Relaxed structures from a DFT study of the gas-phase silylation Mo(CH2CHCH2)Cp(CO)2 + SiH4 → Mo(SiH3)Cp(CO)2 + CH3CHCH2

They can include metastable forms and fragments. Learned potentials proposed many of the starting structures.

The products' complex (10 C, 14 H, 1 Mo, 2 O and 1 Si atoms, singlet), relaxed in ωB97X-D3(BJ):
28
pbc="F F F"
Mo -0.473 -0.435 -0.074
C -0.989 1.786 0.086
H -1.643 2.216 -0.677
H -1.362 1.901 1.107
C 0.399 1.752 -0.153
H 1.048 1.84 0.725
C 0.939 2.418 -1.405
H 0.864 3.513 -1.292
H 0.358 2.121 -2.291
C -0.272 -0.417 2.275
H -0.029 0.491 2.826
C 0.667 -1.353 1.767
H 1.748 -1.314 1.9
C -0.062 -2.385 1.1
H 0.377 -3.25 0.604
C -1.446 -2.09 1.207
H -2.261 -2.696 0.814
C -1.579 -0.862 1.925
H -2.515 -0.367 2.183
C -2.083 -0.107 -1.163
O -3.039 0.051 -1.783
C -0.161 -1.329 -1.776
O -0.028 -1.931 -2.755
Si 1.954 -0.389 -0.793
H 1.995 2.185 -1.597
H 2.483 -1.786 -0.68
H 2.842 0.413 0.102
H 2.268 0.023 -2.184
